Relaxed structures from a DFT study of HCO adsorbed on Mo/Si-terminated tetragonal MoSi2(110)

They can include metastable forms and reference structures, such as a clean host or a free molecule. Learned potentials proposed many of the starting structures, and made any amorphous part.

A slab (CHMo28OSi56), relaxed in rev-vdW-DF2 with the first 42 atoms held:
87
Lattice="12.0174 0 0 -6.0044 10.4182 0 0 0 22.5" pbc="T T F"
Si 10.746 0.245 6
Mo 8.155 0.744 6
Si 5.564 1.243 6
Si 3.021 1.733 6
Mo 0.43 2.232 6
Si 9.857 2.732 6
Si 7.314 3.222 6
Mo 4.723 3.721 6
Si 2.132 4.22 6
Si -0.411 4.71 6
Mo -3.002 5.209 6
Si 6.424 5.708 6
Si 3.881 6.198 6
Mo 1.29 6.697 6
Si -1.301 7.197 6
Si -3.844 7.686 6
Mo 5.583 8.186 6
Si 2.992 8.685 6
Si 0.449 9.175 6
Mo -2.142 9.674 6
Si -4.733 10.173 6
Mo 0 0 8.274
Si 9.426 0.499 8.274
Si 6.884 0.989 8.274
Mo 4.293 1.488 8.274
Si 1.702 1.988 8.274
Si -0.841 2.477 8.274
Mo 8.585 2.977 8.274
Si 5.994 3.476 8.274
Si 3.451 3.966 8.274
Mo 0.86 4.465 8.274
Si -1.731 4.964 8.274
Si 7.744 5.454 8.274
Mo 5.153 5.953 8.274
Si 2.562 6.452 8.274
Si 0.019 6.942 8.274
Mo -2.572 7.441 8.274
Si 6.854 7.941 8.274
Si 4.312 8.431 8.274
Mo 1.721 8.93 8.274
Si -0.871 9.429 8.274
Si -3.413 9.919 8.274
Mo 8.145 0.741 10.498
Mo 4.727 3.721 10.527
Mo 9.013 5.205 10.512
Mo 1.289 6.705 10.499
Mo 5.585 8.188 10.53
Mo -2.14 9.665 10.503
Si 10.741 0.242 10.567
Si 5.567 1.241 10.559
Si 3.017 1.721 10.576
Mo 0.429 2.214 10.604
Si 9.856 2.719 10.558
Si 7.314 3.222 10.565
Si 2.14 4.226 10.571
Si -0.415 4.713 10.564
Si 6.426 5.705 10.568
Si 3.882 6.197 10.568
Si -1.298 7.189 10.557
Si -3.844 7.68 10.563
Si 2.99 8.68 10.559
Si 0.441 9.173 10.55
Si -4.728 10.171 10.593
Mo 4.301 1.466 12.7
Mo 8.603 2.95 12.704
Mo 0.868 4.542 12.697
Mo 5.164 5.967 12.719
Mo -2.57 7.433 12.707
Mo 1.707 8.933 12.693
Si 9.352 0.473 12.761
Si 6.888 0.978 12.818
Si 5.987 3.476 12.837
Si -1.747 5.007 12.831
Si 7.767 5.431 12.819
Si 2.543 6.487 12.804
Si 0.04 6.968 12.804
Si 6.859 7.942 12.823
Si 4.305 8.421 12.825
Si -0.879 9.421 12.802
Si -3.349 9.897 12.813
Mo 5.985 10.345 12.795
Si -0.884 2.655 12.931
Si 3.507 4.014 12.861
Si 1.861 2.186 12.954
C 0.942 1.208 14.258
O -0.44 1.486 14.282
H 1.333 0.831 15.211

A slab (CHMo28OSi56), relaxed in rev-vdW-DF2 with the first 42 atoms held:
87
Lattice="12.0174 0 0 -6.0044 10.4182 0 0 0 22.5" pbc="T T F"
Si 10.746 0.245 6
Mo 8.155 0.744 6
Si 5.564 1.243 6
Si 3.021 1.733 6
Mo 0.43 2.232 6
Si 9.857 2.732 6
Si 7.314 3.222 6
Mo 4.723 3.721 6
Si 2.132 4.22 6
Si -0.411 4.71 6
Mo -3.002 5.209 6
Si 6.424 5.708 6
Si 3.881 6.198 6
Mo 1.29 6.697 6
Si -1.301 7.197 6
Si -3.844 7.686 6
Mo 5.583 8.186 6
Si 2.992 8.685 6
Si 0.449 9.175 6
Mo -2.142 9.674 6
Si -4.733 10.173 6
Mo 0 0 8.274
Si 9.426 0.499 8.274
Si 6.884 0.989 8.274
Mo 4.293 1.488 8.274
Si 1.702 1.988 8.274
Si -0.841 2.477 8.274
Mo 8.585 2.977 8.274
Si 5.994 3.476 8.274
Si 3.451 3.966 8.274
Mo 0.86 4.465 8.274
Si -1.731 4.964 8.274
Si 7.744 5.454 8.274
Mo 5.153 5.953 8.274
Si 2.562 6.452 8.274
Si 0.019 6.942 8.274
Mo -2.572 7.441 8.274
Si 6.854 7.941 8.274
Si 4.312 8.431 8.274
Mo 1.721 8.93 8.274
Si -0.871 9.429 8.274
Si -3.413 9.919 8.274
Mo 8.149 0.746 10.519
Mo 0.426 2.239 10.51
Mo 4.724 3.732 10.5
Mo -2.998 5.203 10.503
Mo 1.298 6.692 10.504
Mo 5.588 8.185 10.524
Si 0.463 9.16 10.532
Si -4.75 10.187 10.543
Si 10.727 0.252 10.555
Si 5.562 1.255 10.588
Si 3.023 1.742 10.591
Si 9.853 2.731 10.57
Si 7.311 3.225 10.561
Si 2.142 4.216 10.555
Si -0.413 4.712 10.555
Si 6.43 5.708 10.56
Si 3.886 6.199 10.572
Si -1.303 7.187 10.586
Si -3.837 7.677 10.605
Si 3.005 8.681 10.56
Mo -2.146 9.674 10.6
Mo 11.968 0.032 12.697
Mo 8.573 2.998 12.716
Mo 0.868 4.464 12.694
Mo 5.171 5.938 12.717
Mo 1.741 8.903 12.696
Si 9.375 0.496 12.838
Mo 4.301 1.479 12.78
Si 1.644 2.003 12.83
Si -0.821 2.498 12.827
Si 5.953 3.453 12.793
Si 3.481 3.976 12.806
Si -1.74 4.953 12.798
Si 7.793 5.492 12.786
Si 2.539 6.432 12.822
Si 0.074 6.91 12.796
Mo -2.538 7.416 12.782
Si 4.347 8.434 12.84
Si -0.682 9.492 12.823
Si -3.632 9.909 12.832
Si 6.936 0.998 12.868
Si 6.801 7.947 12.883
O -1.599 9.011 14.221
C -2.409 10.275 14.189
H 3.316 0.145 15.212

A slab (CHMo28OSi56), relaxed in rev-vdW-DF2 with the first 42 atoms held:
87
Lattice="12.0174 0 0 -6.0044 10.4182 0 0 0 22.5" pbc="T T F"
Si 10.746 0.245 6
Mo 8.155 0.744 6
Si 5.564 1.243 6
Si 3.021 1.733 6
Mo 0.43 2.232 6
Si 9.857 2.732 6
Si 7.314 3.222 6
Mo 4.723 3.721 6
Si 2.132 4.22 6
Si -0.411 4.71 6
Mo -3.002 5.209 6
Si 6.424 5.708 6
Si 3.881 6.198 6
Mo 1.29 6.697 6
Si -1.301 7.197 6
Si -3.844 7.686 6
Mo 5.583 8.186 6
Si 2.992 8.685 6
Si 0.449 9.175 6
Mo -2.142 9.674 6
Si -4.733 10.173 6
Mo 0 0 8.274
Si 9.426 0.499 8.274
Si 6.884 0.989 8.274
Mo 4.293 1.488 8.274
Si 1.702 1.988 8.274
Si -0.841 2.477 8.274
Mo 8.585 2.977 8.274
Si 5.994 3.476 8.274
Si 3.451 3.966 8.274
Mo 0.86 4.465 8.274
Si -1.731 4.964 8.274
Si 7.744 5.454 8.274
Mo 5.153 5.953 8.274
Si 2.562 6.452 8.274
Si 0.019 6.942 8.274
Mo -2.572 7.441 8.274
Si 6.854 7.941 8.274
Si 4.312 8.431 8.274
Mo 1.721 8.93 8.274
Si -0.871 9.429 8.274
Si -3.413 9.919 8.274
Mo 8.159 0.744 10.525
Mo 4.722 3.719 10.521
Mo 9.009 5.215 10.514
Mo 1.29 6.699 10.515
Mo 5.583 8.182 10.509
Mo -2.135 9.672 10.505
Si 10.751 0.25 10.578
Si 5.569 1.24 10.562
Si 3.018 1.73 10.569
Mo 0.434 2.246 10.553
Si 9.858 2.741 10.572
Si 7.308 3.222 10.564
Si 2.137 4.221 10.553
Si -0.403 4.708 10.594
Si 6.423 5.708 10.571
Si 3.88 6.199 10.566
Si -1.299 7.196 10.56
Si -3.849 7.691 10.563
Si 2.995 8.687 10.563
Si 0.452 9.178 10.568
Si -4.731 10.17 10.56
Mo 4.297 1.476 12.709
Mo 8.573 2.989 12.705
Mo 5.135 5.952 12.718
Mo -2.58 7.444 12.708
Mo 1.725 8.922 12.719
Mo -5.984 10.398 12.715
Si 9.393 0.487 12.849
Si 6.908 0.997 12.823
Si 1.706 1.963 12.838
Si 5.962 3.482 12.844
Si 3.479 3.932 12.833
Mo 0.839 4.498 12.833
Si -1.755 4.967 12.799
Si 7.765 5.452 12.825
Si 2.533 6.449 12.801
Si 0.014 6.966 12.821
Si 6.823 7.911 12.818
Si 4.349 8.429 12.807
Si -0.904 9.421 12.812
Si -3.389 9.915 12.799
Si -0.958 2.336 13.034
C 0.221 3.718 14.639
O -0.657 2.734 14.766
H 0.544 4.112 15.624

A slab (CHMo28OSi56), relaxed in rev-vdW-DF2 with the first 42 atoms held:
87
Lattice="12.0174 0 0 -6.0044 10.4182 0 0 0 22.5" pbc="T T F"
Si 10.746 0.245 6
Mo 8.155 0.744 6
Si 5.564 1.243 6
Si 3.021 1.733 6
Mo 0.43 2.232 6
Si 9.857 2.732 6
Si 7.314 3.222 6
Mo 4.723 3.721 6
Si 2.132 4.22 6
Si -0.411 4.71 6
Mo -3.002 5.209 6
Si 6.424 5.708 6
Si 3.881 6.198 6
Mo 1.29 6.697 6
Si -1.301 7.197 6
Si -3.844 7.686 6
Mo 5.583 8.186 6
Si 2.992 8.685 6
Si 0.449 9.175 6
Mo -2.142 9.674 6
Si -4.733 10.173 6
Mo 0 0 8.274
Si 9.426 0.499 8.274
Si 6.884 0.989 8.274
Mo 4.293 1.488 8.274
Si 1.702 1.988 8.274
Si -0.841 2.477 8.274
Mo 8.585 2.977 8.274
Si 5.994 3.476 8.274
Si 3.451 3.966 8.274
Mo 0.86 4.465 8.274
Si -1.731 4.964 8.274
Si 7.744 5.454 8.274
Mo 5.153 5.953 8.274
Si 2.562 6.452 8.274
Si 0.019 6.942 8.274
Mo -2.572 7.441 8.274
Si 6.854 7.941 8.274
Si 4.312 8.431 8.274
Mo 1.721 8.93 8.274
Si -0.871 9.429 8.274
Si -3.413 9.919 8.274
Mo 8.155 0.736 10.514
Mo 0.432 2.229 10.505
Mo 4.722 3.722 10.515
Mo 1.286 6.692 10.514
Mo 5.569 8.192 10.513
Mo -2.138 9.684 10.505
Si -4.734 10.159 10.547
Si 10.746 0.244 10.57
Si 5.569 1.246 10.56
Si 3.019 1.742 10.554
Si 9.857 2.723 10.56
Si 7.313 3.223 10.579
Si 2.132 4.221 10.563
Si -0.417 4.707 10.561
Mo -2.999 5.217 10.55
Si 6.435 5.727 10.582
Si 3.873 6.2 10.555
Si -1.307 7.206 10.551
Si 2.989 8.68 10.563
Si 0.439 9.174 10.567
Si -3.854 7.68 10.659
Mo 4.289 1.499 12.7
Mo 8.603 2.946 12.718
Mo 0.846 4.46 12.709
Mo 5.139 5.964 12.693
Mo 1.697 8.922 12.709
Mo -5.971 10.406 12.712
Si 9.407 0.479 12.813
Si 6.902 0.977 12.817
Si 1.689 2.012 12.798
Si -0.819 2.437 12.801
Si 5.942 3.459 12.848
Si 3.467 3.98 12.821
Si -1.718 4.916 12.813
Si 2.521 6.449 12.835
Si 0.009 6.939 12.79
Mo -2.568 7.469 12.831
Si 4.294 8.418 12.833
Si -0.906 9.461 12.835
Si -3.398 9.979 12.75
Si 7.627 5.272 13.01
Si 6.69 7.956 13.107
C -3.598 6.306 14.367
O -4.058 7.634 14.437
H -3.157 5.952 15.306

A slab (CHMo28OSi56), relaxed in rev-vdW-DF2 with the first 42 atoms held:
87
Lattice="12.0174 0 0 -6.0044 10.4182 0 0 0 22.5" pbc="T T F"
Si 10.746 0.245 6
Mo 8.155 0.744 6
Si 5.564 1.243 6
Si 3.021 1.733 6
Mo 0.43 2.232 6
Si 9.857 2.732 6
Si 7.314 3.222 6
Mo 4.723 3.721 6
Si 2.132 4.22 6
Si -0.411 4.71 6
Mo -3.002 5.209 6
Si 6.424 5.708 6
Si 3.881 6.198 6
Mo 1.29 6.697 6
Si -1.301 7.197 6
Si -3.844 7.686 6
Mo 5.583 8.186 6
Si 2.992 8.685 6
Si 0.449 9.175 6
Mo -2.142 9.674 6
Si -4.733 10.173 6
Mo 0 0 8.274
Si 9.426 0.499 8.274
Si 6.884 0.989 8.274
Mo 4.293 1.488 8.274
Si 1.702 1.988 8.274
Si -0.841 2.477 8.274
Mo 8.585 2.977 8.274
Si 5.994 3.476 8.274
Si 3.451 3.966 8.274
Mo 0.86 4.465 8.274
Si -1.731 4.964 8.274
Si 7.744 5.454 8.274
Mo 5.153 5.953 8.274
Si 2.562 6.452 8.274
Si 0.019 6.942 8.274
Mo -2.572 7.441 8.274
Si 6.854 7.941 8.274
Si 4.312 8.431 8.274
Mo 1.721 8.93 8.274
Si -0.871 9.429 8.274
Si -3.413 9.919 8.274
Mo 8.156 0.744 10.547
Mo 0.425 2.231 10.497
Si -0.419 4.705 10.547
Mo 9.002 5.203 10.525
Si 3.867 6.214 10.549
Mo 1.281 6.684 10.498
Mo 5.594 8.203 10.494
Si 3.004 8.671 10.549
Mo -2.127 9.673 10.53
Si 10.748 0.25 10.563
Si 5.574 1.256 10.593
Si 3.019 1.73 10.564
Si 9.849 2.73 10.576
Si 7.303 3.215 10.623
Mo 4.719 3.716 10.558
Si 2.133 4.212 10.576
Si 6.418 5.727 10.568
Si -1.303 7.183 10.565
Si -3.838 7.693 10.566
Si 0.457 9.159 10.566
Si -4.72 10.176 10.55
Mo 0.042 0.015 12.698
Mo 0.82 4.441 12.703
Mo 5.088 6.046 12.701
Mo -2.571 7.423 12.72
Mo 1.778 8.862 12.704
Si 9.472 0.465 12.826
Mo 4.328 1.446 12.767
Si 1.687 1.992 12.794
Si -0.826 2.46 12.804
Mo 8.577 2.974 12.774
Si -1.767 4.913 12.799
Si 2.506 6.368 12.813
Si 0.065 6.927 12.808
Si 6.816 7.948 12.804
Si 4.366 8.514 12.809
Si -3.374 9.937 12.819
Si 6.828 0.673 12.86
Si 5.981 3.811 12.886
Si 3.431 3.969 12.883
Si 7.779 5.498 12.864
Si -0.911 9.345 12.873
O 7.201 1.807 14.115
C 5.815 2.424 14.102
H 5.504 2.6 15.141
